Relaxed surfaces of C3Zr2Sc2Cl2K (R-3m)

Miller indices refer to the conventional cell with roughly a = 3.4 Å, c = 47.6 Å. A slab's termination, or an adsorbate's site, needn't be the most stable one. Unless it was free, the lattice is the bulk crystal's, which may come from another functional.

A (0001) slab (6 C, 4 Cl, 2 K, 4 Sc and 4 Zr atoms), relaxed in r2SCAN+rVV10 with the first 14 atoms held:
20
Lattice="3.409 0 0 0 5.9045 0 0 0 31.5737" pbc="T T F"
Sc 1.704 0.984 11.976
Sc 0 3.936 11.976
C 0 0 13.028
C 1.704 2.952 13.028
Zr 0 1.968 14.48
Zr 1.704 4.92 14.48
C 1.704 0.984 15.787
C 0 3.936 15.787
Zr 0 0 17.094
Zr 1.704 2.952 17.094
C 0 1.968 18.546
C 1.704 4.92 18.546
Sc 1.704 0.984 19.598
Sc 0 3.936 19.598
K 0 0.029 7.917
Cl 0 1.986 10.144
Cl 1.704 4.903 10.129
Cl 1.704 2.97 21.444
Cl 0 5.887 21.43
K 0 1.94 23.656

A (0001) slab (3 C, 2 Cl, 1 K, 2 Sc and 2 Zr atoms), relaxed in r2SCAN+rVV10 with the first 5 atoms held:
10
Lattice="3.409 0 0 -1.7045 2.9522 0 0 0 29.3162" pbc="T T F"
Sc 1.704 0.984 11.976
C 0 0 13.028
Zr 0 1.968 14.48
C 1.704 0.984 15.787
Zr 0 0 17.094
K 0 0 7.718
Cl 0 1.968 10.067
C 0 1.968 18.452
Sc 1.704 0.984 19.667
Cl 0 0 21.332
